Relaxed surfaces of LaHfTaO6 (P212121)

Miller indices refer to the conventional cell with roughly a = 11.2 Å, b = 7.8 Å, c = 5.5 Å. A slab's termination, or an adsorbate's site, needn't be the most stable one. Unless it was free, the lattice is the bulk crystal's, which may come from another functional.

A (201) slab (12 Hf, 12 La, 72 O and 12 Ta atoms), relaxed in r2SCAN:
108
Lattice="7.7199 0 0 0 15.7844 0 0 0 27.3197" pbc="T T F"
O 5.867 0.55 7.834
O 4.114 13.895 7.881
O 1.783 12.129 8.024
O 7.384 13.913 8.132
La 5.845 3.248 8.416
O 1.841 15.65 8.41
Hf 3.95 15.735 8.449
Ta 7.634 15.765 8.555
Hf 3.729 12.105 8.684
O 5.826 11.702 8.803
Ta 0.069 12.088 8.812
O 7.246 4.914 8.892
O 3.64 10.047 8.885
O 0.105 1.942 8.973
O 3.738 2.045 9.02
O 4.335 5.042 8.954
O 0.207 10.147 9.006
La 1.96 8.629 9.731
La 5.753 9.455 9.889
O 1.993 6.118 10.268
O 7.451 15.54 10.401
O 4.152 15.611 10.408
O 4.162 7.639 10.539
O 3.357 12.698 10.518
Hf 7.708 5.623 10.604
Ta 3.906 5.666 10.603
O 0.452 12.6 10.57
O 5.756 2.323 10.708
O 7.45 7.74 10.666
Ta 3.812 2.031 10.934
Hf 0.092 2.057 11.028
O 2.006 1.299 11.196
La 1.951 14.649 11.248
O 5.743 5.422 11.337
O 3.396 3.81 11.397
O 0.503 3.884 11.594
O 4.352 10.05 11.813
O 7.246 10.118 11.989
O 1.879 8.622 12.094
O 5.842 12.562 12.056
La 5.796 15.072 12.227
Hf 3.905 11.891 12.318
Ta 7.654 11.918 12.431
Ta 0.022 8.211 12.682
Hf 3.843 8.238 12.687
O 1.865 11.584 12.733
O 7.306 1.144 12.785
O 4.275 1.271 12.801
O 3.572 6.22 12.765
O 0.32 6.337 12.878
O 0.287 13.954 12.922
O 3.555 14.04 12.959
O 5.853 7.909 13.083
La 1.941 4.59 13.558
La 5.801 5.45 13.762
O 1.993 2.131 14.236
O 4.18 3.703 14.442
O 7.415 11.784 14.361
O 4.146 11.87 14.398
O 0.415 8.769 14.519
O 3.446 8.896 14.534
Ta 3.882 1.829 14.638
Hf 7.703 1.802 14.633
O 7.432 3.82 14.555
O 5.725 14.241 14.587
Ta 3.794 13.907 14.889
Hf 0.045 13.934 15.002
La 1.936 10.753 15.092
O 5.739 1.418 15.226
O 1.982 13.262 15.263
O 3.386 15.706 15.331
O 0.492 15.774 15.507
O 4.363 6.156 15.725
O 7.256 6.23 15.923
O 1.883 4.618 15.983
O 5.866 8.741 16.124
La 5.811 11.175 16.072
Hf 3.952 7.983 16.292
Ta 7.672 8.009 16.385
O 1.896 7.717 16.611
O 3.59 2.3 16.654
Ta 0.046 4.374 16.717
Hf 3.848 4.417 16.716
O 4.312 13.224 16.749
O 0.302 2.401 16.781
O 7.217 13.126 16.802
O 0.292 10.214 16.912
O 3.591 10.284 16.919
O 5.853 3.922 17.052
La 1.893 0.585 17.431
La 5.82 1.411 17.589
O 7.598 7.995 18.3
O 3.965 8.098 18.347
O 4.066 15.677 18.313
O 0.475 4.998 18.365
O 3.386 5.126 18.428
O 7.5 15.778 18.435
Ta 3.929 13.736 18.507
O 1.966 14.123 18.517
Hf 7.589 13.72 18.636
Ta 3.774 10.059 18.764
La 1.985 6.792 18.904
Hf 0.09 10.09 18.871
O 5.701 10.174 18.91
O 3.524 11.912 19.187
O 5.643 13.696 19.296
O 0.254 11.93 19.438
O 2.007 9.49 19.486

A (010) slab (8 Hf, 8 La, 48 O and 8 Ta atoms), relaxed in r2SCAN:
72
Lattice="5.4976 0 0 0 11.3248 0 0 0 31.1807" pbc="T T F"
La 0.973 0.426 7.905
O 4.706 1.683 7.872
O 5.026 9.927 7.875
O 2.028 2.425 9.112
O 3.054 8.261 9.207
O 2.831 11.073 9.421
O 2.559 5.513 9.536
Ta 4.302 9.684 9.554
Hf 3.88 1.675 9.65
Hf 1.167 4.043 9.93
O 5.373 0.159 10.034
O 0.144 5.956 10.08
Ta 1.658 7.188 10.058
O 0.471 8.738 10.181
O 4.789 3.375 10.269
O 3.78 9.687 11.626
La 1.612 10.82 11.636
O 3.245 1.407 11.721
La 3.976 5.177 11.698
O 1.723 4.016 11.791
O 2.309 7.061 11.762
O 4.912 3.222 13.195
O 0.742 9.006 13.179
O 5.393 0.319 13.306
O 0.144 5.851 13.397
Ta 3.907 1.583 13.495
Hf 4.348 9.664 13.567
Ta 1.166 4.067 13.8
Hf 1.611 7.318 13.769
O 2.868 11.135 13.885
O 2.657 5.323 13.98
O 2.147 2.437 14.098
O 3.493 7.957 14.161
La 1.15 0.456 15.528
O 4.442 1.615 15.478
O 0.53 4.279 15.575
O 4.967 9.942 15.605
La 4.348 6.118 15.652
O 1.056 7.277 15.703
O 2.005 2.295 17.019
O 3.351 8.099 17.083
O 2.84 10.985 17.201
O 2.629 5.472 17.296
Hf 3.887 1.655 17.412
Ta 4.331 9.729 17.381
Hf 1.149 4.001 17.614
Ta 1.591 7.245 17.686
O 5.354 0.188 17.784
O 0.104 5.982 17.875
O 4.756 3.344 18.002
O 0.586 8.884 17.986
O 3.189 1.398 19.419
O 3.775 9.678 19.389
La 3.885 5.157 19.545
O 2.252 7.07 19.46
La 1.521 10.84 19.483
O 1.718 4.025 19.555
O 0.709 9.037 20.912
O 5.027 3.076 21
O 5.354 0.293 21.101
Ta 3.839 1.526 21.122
O 0.124 5.821 21.146
Hf 4.331 9.705 21.251
Hf 1.618 7.337 21.53
Ta 1.196 4.022 21.627
O 2.938 11.175 21.645
O 2.667 5.41 21.76
O 2.444 2.598 21.974
O 3.47 8.087 22.069
O 0.472 4.265 23.306
La 4.525 6.088 23.276
O 0.791 7.346 23.308

A (301) slab (16 Hf, 16 La, 96 O and 16 Ta atoms), relaxed in r2SCAN:
144
Lattice="7.7199 0 0 0 20.0067 0 0 0 28.0302" pbc="T T F"
O 3.043 1.624 7.82
O 4.373 10.166 7.755
O 1.754 16.868 8.33
O 7.608 4.473 8.355
O 4.181 4.629 8.443
O 4.085 18.632 8.381
La 2.082 3.462 8.652
O 7.308 18.569 8.712
O 5.791 6.795 8.818
O 3.61 14.694 8.752
O 0.164 14.738 8.892
Hf 3.723 16.771 8.938
O 5.879 1.016 9.022
O 2.069 6.037 9.02
O 5.797 16.307 9.034
Hf 3.799 0.403 9.104
Ta 0.055 16.661 9.087
O 1.913 10.584 9.228
Hf 0.011 6.274 9.261
Ta 4.017 6.322 9.341
La 1.947 13.144 9.278
Ta 3.92 10.096 9.435
Ta 7.588 0.209 9.572
La 5.912 3.4 9.617
La 5.689 13.918 9.628
O 1.788 19.918 9.69
O 3.507 8.175 9.895
Hf 0.031 10.078 9.899
O 4.083 12.041 9.978
O 0.47 8.132 10.118
O 7.434 12.144 10.08
O 0.298 2.146 10.2
O 5.775 9.779 10.167
O 3.58 2.447 10.376
O 7.288 5.295 10.893
O 0.444 16.865 10.906
O 3.382 17.002 10.867
O 4.348 5.508 10.996
O 4.145 0.005 11.355
O 7.354 19.785 11.357
O 1.855 12.674 11.64
O 4.345 14.137 11.672
O 3.569 10.18 11.898
O 0.325 10.286 11.866
O 7.229 14.184 11.878
La 1.997 18.825 11.897
O 5.771 2.275 11.954
La 2.033 8.354 12.081
Hf 3.803 12.182 12.15
Ta 3.852 1.849 12.155
Ta 7.713 12.303 12.178
Hf 0.068 1.893 12.334
O 1.996 1.193 12.411
O 5.832 16.564 12.376
O 2.018 5.909 12.51
O 5.846 11.782 12.465
Hf 3.889 15.859 12.48
La 5.739 9.325 12.64
Ta 7.658 15.931 12.647
Hf 7.717 5.461 12.832
O 1.857 15.47 12.839
Ta 3.92 5.446 12.941
La 5.757 18.992 13.024
O 3.444 3.545 13.11
O 4.182 7.449 13.054
O 7.454 7.549 13.119
O 0.524 3.559 13.262
O 5.768 5.095 13.408
O 0.272 17.761 13.487
O 3.557 17.842 13.53
O 7.274 0.737 13.914
O 4.287 0.857 13.993
O 0.427 12.352 14.038
O 3.414 12.471 14.116
O 7.417 15.373 14.5
O 4.132 15.454 14.544
O 1.908 8.114 14.622
O 4.384 9.649 14.769
O 3.594 5.66 14.911
O 7.304 9.664 14.92
O 0.322 5.76 14.977
La 1.897 14.223 15.007
Ta 0.06 7.763 15.09
Hf 3.857 7.748 15.198
O 5.717 17.746 15.191
La 1.879 3.884 15.39
Ta 3.798 17.284 15.383
O 5.878 7.299 15.521
Hf 0.029 17.356 15.55
O 1.986 1.426 15.565
O 5.856 12.015 15.619
Hf 3.928 11.315 15.696
O 1.972 16.652 15.654
Ta 3.853 0.905 15.852
Hf 7.663 1.027 15.88
La 5.893 4.855 15.949
Ta 7.712 11.359 15.875
O 7.429 3.029 16.132
O 1.911 10.934 16.076
La 5.857 14.39 16.133
O 4.185 2.923 16.165
O 3.369 19.031 16.152
O 5.715 0.534 16.39
O 0.485 19.078 16.358
O 0.285 13.204 16.676
O 3.494 13.43 16.674
O 0.488 7.701 17.034
O 3.428 7.913 17.137
O 4.304 16.35 17.124
O 7.242 16.213 17.163
O 7.44 10.761 17.654
O 4.158 11.062 17.83
O 1.915 3.43 17.863
O 4.33 5.076 17.913
O 3.574 1.065 17.951
O 0.223 1.168 18.052
Hf 3.891 3.13 18.131
O 7.367 5.034 18.135
O 5.648 13.297 18.34
La 2.052 9.808 18.413
La 1.829 19.297 18.402
Ta 3.728 12.999 18.458
Ta 0.06 3.113 18.595
Ta 0.157 6.886 18.69
La 5.807 0.065 18.753
O 5.773 2.625 18.802
Hf 3.871 6.934 18.769
Hf 7.659 12.806 18.926
Ta 3.915 16.554 18.943
O 5.929 7.171 19.011
O 2.019 12.192 19.008
O 1.937 16.908 18.996
Hf 7.583 16.444 19.092
O 4.024 18.477 19.138
O 1.931 6.413 19.213
O 3.448 14.646 19.319
O 7.47 18.521 19.279
La 5.942 9.746 19.378
O 0.321 8.579 19.587
O 0.225 14.583 19.649
O 3.748 8.735 19.675
O 5.614 16.347 19.701
O 6.903 11.584 20.21
O 0.513 3.043 20.275

A (101) slab (12 Hf, 12 La, 72 O and 12 Ta atoms), relaxed in r2SCAN:
108
Lattice="7.7199 0 0 0 12.5887 0 0 0 30.4591" pbc="T T F"
La 1.938 7.633 8.171
O 7.238 4.134 8.28
O 4.315 4.267 8.309
La 5.831 2.419 8.357
O 5.861 12.285 8.58
O 4.02 7.181 8.972
O 7.572 7.318 9.058
O 1.961 5.612 9.248
O 1.82 11.786 9.158
O 0.105 1.367 9.272
O 3.716 1.477 9.278
O 4.107 10.001 9.369
Hf 3.931 11.935 9.356
Ta 7.639 11.981 9.442
O 7.367 10.081 9.623
Hf 7.662 5.307 9.733
Ta 3.925 5.362 9.71
O 1.882 8.58 10.168
O 5.729 5.349 10.462
Hf 3.901 8.541 10.731
Ta 7.681 8.476 10.741
O 5.745 2.224 10.803
O 3.376 3.856 11.032
Ta 3.795 2.016 11.13
Hf 0.082 2.047 11.225
O 0.483 3.967 11.204
O 5.843 8.303 11.309
O 7.479 12.295 11.277
O 4.139 12.366 11.26
O 3.586 6.592 11.525
O 2.001 1.384 11.586
O 0.263 6.71 11.593
O 3.405 9.658 12.336
O 0.454 9.496 12.374
La 1.958 11.619 12.44
La 5.783 6.225 12.733
La 1.93 5.31 12.752
O 4.275 1.883 13.116
O 7.284 1.732 13.168
La 5.787 12.341 13.202
O 4.156 4.756 13.936
O 5.857 9.95 13.86
O 7.431 4.898 14.039
O 1.982 3.181 14.201
O 0.295 11.534 14.183
O 3.578 11.647 14.236
Hf 3.916 9.4 14.283
Ta 7.682 9.428 14.306
O 4.338 7.469 14.363
O 7.273 7.571 14.522
Hf 7.697 2.928 14.712
Ta 3.885 2.972 14.686
O 1.886 9.222 14.777
O 1.869 6.127 15.108
O 5.729 2.86 15.351
Hf 3.837 6.059 15.747
O 5.746 12.354 15.682
Ta 0.025 6.016 15.773
O 3.413 1.416 15.938
O 0.478 1.518 16.097
O 7.438 9.929 16.223
Ta 3.822 12.148 16.153
Hf 0.056 12.176 16.176
O 5.842 5.806 16.258
O 4.155 10.042 16.276
O 3.571 4.09 16.42
O 0.296 4.232 16.523
O 1.997 11.626 16.599
O 0.415 7.105 17.344
O 3.424 7.256 17.292
La 1.927 9.235 17.257
La 1.923 2.762 17.726
La 5.79 3.678 17.707
La 5.817 9.958 18.019
O 7.265 11.918 18.123
O 4.314 12.08 18.086
O 4.123 2.277 18.866
O 7.446 2.396 18.934
O 5.861 7.603 18.874
O 1.983 0.684 19.15
Hf 3.942 6.941 19.234
O 0.279 9.21 19.199
O 3.619 9.281 19.182
O 4.343 5.021 19.255
Ta 7.655 6.971 19.329
O 7.235 5.131 19.427
Hf 0.041 0.446 19.728
Ta 3.821 0.512 19.719
O 1.885 6.764 19.656
O 1.869 3.638 19.997
O 5.742 0.407 20.291
Ta 0.065 3.625 20.75
Hf 3.802 3.681 20.727
O 3.507 11.495 20.836
Ta 3.779 9.595 21.017
Hf 0.071 9.641 21.103
O 0.247 11.575 21.09
O 5.821 3.375 21.211
O 7.576 7.51 21.181
O 3.965 7.62 21.187
O 5.68 9.79 21.301
O 3.712 1.669 21.401
O 0.16 1.807 21.487
O 2.001 9.291 21.879
O 0.455 4.72 22.15
La 1.971 6.568 22.102
O 3.378 4.853 22.179
La 5.798 1.354 22.288

A (301) slab (16 Hf, 16 La, 96 O and 16 Ta atoms), relaxed in r2SCAN:
144
Lattice="7.7199 0 0 0 20.0067 0 0 0 28.1536" pbc="T T F"
O 0.266 1.551 7.94
O 3.704 1.795 7.997
O 7.582 4.549 8.24
O 4.079 4.638 8.384
O 1.823 16.842 8.413
O 4.149 18.598 8.37
La 5.846 3.037 8.698
La 1.937 3.242 8.721
O 3.691 14.707 8.73
O 7.439 18.593 8.701
O 5.698 6.794 8.848
O 0.187 14.78 8.854
Hf 3.77 16.78 9.004
O 2.005 10.52 9.096
O 5.847 16.337 9.142
Ta 0.094 16.741 9.145
O 2.007 6.031 9.205
Hf 3.897 0.298 9.251
Hf 7.634 6.239 9.299
La 1.963 13.284 9.285
Ta 0.031 0.363 9.353
O 5.852 0.829 9.445
Ta 3.951 6.221 9.38
O 5.699 9.926 9.423
La 5.774 13.968 9.644
Hf 0.014 10.113 9.773
Ta 3.825 10.115 9.818
O 1.92 20.003 9.765
O 3.496 8.203 9.904
O 4.077 12.072 9.91
O 0.392 8.177 10.039
O 7.496 12.154 9.957
O 0.297 2.312 10.375
O 3.556 2.544 10.524
O 3.41 17.034 10.926
O 7.269 5.37 10.97
O 0.476 16.863 10.965
O 4.272 5.514 11.075
O 7.509 19.899 11.421
O 4.101 0.011 11.47
O 1.887 12.575 11.59
O 3.626 10.173 11.704
O 4.343 14.188 11.673
O 0.254 10.251 11.758
O 7.265 14.17 11.844
La 1.948 18.909 11.973
La 1.892 8.212 12.087
Ta 3.842 1.882 12.217
Ta 0.022 12.308 12.164
Hf 3.851 12.334 12.2
Hf 0.038 1.844 12.307
O 5.733 2.098 12.301
O 5.842 11.734 12.335
O 5.864 16.54 12.439
O 2.007 1.231 12.615
Hf 3.892 15.926 12.555
O 1.962 5.878 12.659
Ta 7.701 15.917 12.718
Hf 7.629 5.406 12.888
O 1.887 15.413 12.9
Ta 3.913 5.481 12.976
La 5.795 9.344 12.959
La 5.826 19.058 12.971
O 4.124 7.474 13.075
O 7.423 7.521 13.15
O 3.423 3.591 13.253
O 0.456 3.536 13.388
O 5.716 5.099 13.54
O 0.304 17.723 13.542
O 3.577 17.856 13.597
O 0.388 12.386 13.965
O 7.332 0.647 14.07
O 3.472 12.562 14.083
O 4.248 0.823 14.189
O 1.856 8.109 14.613
O 7.437 15.36 14.557
O 4.164 15.492 14.612
O 4.316 9.673 14.766
O 7.282 9.618 14.901
O 3.563 5.687 15.004
O 0.264 5.735 15.078
La 1.935 3.865 15.194
Ta 0.053 7.727 15.178
La 1.966 14.157 15.183
Hf 3.769 7.803 15.265
O 5.747 17.802 15.254
Ta 3.841 17.298 15.435
O 5.822 7.331 15.495
O 5.867 11.978 15.538
Hf 0.032 17.29 15.598
O 2.004 16.675 15.714
O 1.982 1.475 15.818
Hf 3.898 11.365 15.847
O 1.873 11.111 15.853
Ta 7.702 11.326 15.937
Ta 3.882 0.9 15.99
Hf 7.711 0.875 15.954
La 5.752 4.996 16.066
La 5.808 14.306 16.181
O 3.405 19.045 16.31
O 4.114 2.958 16.395
O 7.486 3.036 16.45
O 0.483 19.027 16.481
O 5.747 0.633 16.564
O 0.241 13.197 16.684
O 3.649 13.316 16.733
O 0.412 7.695 17.079
O 3.409 7.839 17.184
O 7.27 16.181 17.228
O 4.336 16.353 17.188
O 7.416 10.665 17.629
O 4.157 10.896 17.778
O 4.252 5.031 18.115
O 0.217 1.137 18.243
O 3.636 1.055 18.196
O 7.356 5.005 18.25
Ta 7.685 3.093 18.336
Hf 3.874 3.095 18.38
O 5.779 13.212 18.388
La 1.914 19.247 18.51
O 1.839 3.282 18.731
O 1.992 12.38 18.709
Ta 0.091 6.988 18.774
Ta 3.891 12.845 18.801
Hf 3.774 6.97 18.855
O 5.867 7.177 18.948
Hf 0.037 12.911 18.903
La 5.823 19.931 18.869
Ta 3.954 16.475 19.009
O 1.987 16.878 19.012
O 5.865 2.688 19.057
Hf 7.63 16.435 19.149
O 1.838 6.415 19.305
O 4.047 18.436 19.299
La 5.797 9.966 19.433
O 7.551 18.508 19.424
La 1.986 10.172 19.456
O 3.579 14.623 19.452
O 5.683 16.373 19.74
O 0.219 8.571 19.77
O 0.289 14.617 19.784
O 3.722 8.659 19.913
O 7.564 11.414 20.156
O 4.126 11.658 20.214

A (201) slab (20 Hf, 20 La, 120 O and 20 Ta atoms), relaxed in r2SCAN with the first 72 atoms held:
180
Lattice="7.7199 0 0 0 15.7844 0 0 0 35.2085" pbc="T T F"
La 5.781 5.52 13.815
O 1.98 2.15 14.296
O 7.443 11.785 14.34
O 4.144 11.901 14.43
O 4.137 3.752 14.486
O 0.446 8.712 14.471
O 3.395 8.914 14.493
O 7.436 3.845 14.598
O 5.74 14.276 14.575
Ta 3.893 1.812 14.673
Hf 7.678 1.752 14.669
Ta 3.827 13.909 14.925
Hf 0.042 13.915 14.984
La 1.939 10.827 15.137
O 1.997 13.297 15.229
O 5.723 1.525 15.294
O 3.414 15.747 15.354
O 0.465 15.775 15.555
O 4.325 6.22 15.709
O 7.274 6.248 15.91
O 1.863 4.685 15.97
O 5.857 8.698 16.035
La 5.799 11.168 16.127
Hf 3.902 8.08 16.28
Ta 7.687 8.085 16.34
Ta 0.033 4.399 16.591
Hf 3.818 4.458 16.595
O 3.576 2.366 16.666
O 1.88 7.718 16.689
O 0.277 2.458 16.779
O 0.284 10.094 16.834
O 7.255 13.081 16.771
O 4.306 13.283 16.793
O 3.583 10.21 16.924
O 5.84 4.06 16.969
La 1.921 0.69 17.449
La 5.781 1.691 17.76
O 1.98 14.105 18.24
O 7.443 7.956 18.285
O 0.446 4.882 18.415
O 3.395 5.084 18.438
O 4.144 8.071 18.374
O 4.137 15.707 18.43
O 7.436 0.015 18.543
O 5.74 10.447 18.519
Hf 7.678 13.707 18.613
Ta 3.893 13.766 18.617
Hf 0.042 10.085 18.929
Ta 3.827 10.08 18.869
La 1.939 6.998 19.081
O 1.997 9.467 19.173
O 5.723 13.48 19.238
O 3.414 11.917 19.298
O 0.465 11.945 19.5
O 4.325 2.39 19.653
O 1.863 0.855 19.915
O 7.274 2.418 19.855
O 5.857 4.868 19.979
La 5.799 7.338 20.072
Hf 3.902 4.25 20.224
Ta 7.687 4.256 20.284
Ta 0.033 0.569 20.536
Hf 3.818 0.629 20.54
O 1.88 3.889 20.634
O 3.576 14.32 20.61
O 7.255 9.251 20.715
O 4.306 9.454 20.737
O 0.277 14.413 20.723
O 0.284 6.264 20.779
O 5.84 0.23 20.913
O 3.583 6.38 20.868
La 1.921 12.645 21.393
O 5.864 0.55 7.842
O 4.114 13.896 7.893
O 1.79 12.131 8.023
O 7.384 13.91 8.128
La 5.841 3.234 8.425
O 1.839 15.654 8.4
Hf 3.946 15.735 8.455
Ta 7.635 15.758 8.557
Hf 3.733 12.103 8.694
O 5.826 11.7 8.804
Ta 0.075 12.083 8.805
O 7.236 4.904 8.889
O 3.635 10.044 8.878
O 0.103 1.934 8.987
O 3.729 2.044 9.034
O 4.334 5.031 8.959
O 0.206 10.141 8.984
La 1.954 8.602 9.685
La 5.749 9.455 9.88
O 1.987 6.087 10.286
O 7.457 15.534 10.405
O 4.146 15.615 10.416
O 4.155 7.631 10.517
O 3.372 12.697 10.53
Hf 7.691 5.609 10.604
Ta 3.91 5.663 10.606
O 7.441 7.723 10.629
O 0.46 12.595 10.56
O 5.751 2.302 10.721
Ta 3.808 2.022 10.947
Hf 0.083 2.029 11.04
O 2.004 1.289 11.225
La 1.958 14.631 11.265
O 3.391 3.803 11.408
O 5.734 5.41 11.357
O 0.49 3.861 11.593
O 4.358 10.06 11.807
O 1.873 8.612 12.032
O 7.251 10.11 11.964
O 5.852 12.554 12.062
La 5.791 15.047 12.216
Hf 3.913 11.897 12.339
Ta 7.668 11.903 12.423
Ta 0.023 8.203 12.642
Hf 3.825 8.253 12.664
O 1.877 11.582 12.726
O 7.293 1.13 12.815
O 4.276 1.293 12.834
O 3.565 6.227 12.766
O 0.305 6.323 12.855
O 0.289 13.951 12.906
O 5.847 7.92 13.045
O 3.574 14.047 12.97
La 1.937 4.568 13.488
La 5.797 13.597 21.721
O 7.434 4.118 22.239
O 1.987 10.245 22.163
O 4.149 4.214 22.303
O 0.416 1.087 22.375
O 3.433 1.251 22.394
O 4.165 11.842 22.353
O 7.425 11.938 22.443
O 5.737 6.583 22.483
Hf 7.685 9.912 22.545
Ta 3.883 9.962 22.567
Ta 3.808 6.263 22.786
Hf 0.053 6.268 22.87
La 1.931 3.118 22.993
O 1.992 5.611 23.147
O 3.391 8.056 23.244
O 5.733 9.553 23.176
O 0.498 8.106 23.401
O 4.35 14.304 23.615
O 7.251 14.362 23.801
La 5.818 3.534 23.943
O 1.874 12.755 23.852
O 5.864 1.092 23.984
Hf 3.943 0.351 24.168
Ta 7.668 0.359 24.262
O 1.891 0.078 24.488
O 4.32 5.57 24.649
O 3.581 10.443 24.579
Ta 0.05 12.502 24.603
Hf 3.831 12.556 24.604
O 7.232 5.468 24.679
O 0.295 10.534 24.692
O 0.286 2.55 24.792
O 3.597 2.632 24.804
O 5.846 12.078 24.923
La 1.889 8.71 25.328
La 5.814 9.563 25.524
O 7.589 0.337 26.174
O 3.963 0.447 26.221
O 4.066 8.024 26.224
O 0.474 13.134 26.249
O 7.495 8.121 26.33
O 3.376 13.262 26.32
Ta 3.935 6.083 26.403
O 1.967 6.465 26.405
Hf 7.593 6.062 26.514
Ta 3.775 2.407 26.651
Hf 0.086 2.43 26.753
O 5.699 2.511 26.809
La 1.981 14.932 26.784
O 3.524 4.255 27.081
O 5.65 6.034 27.185
O 0.254 4.269 27.315
O 2.004 1.831 27.366
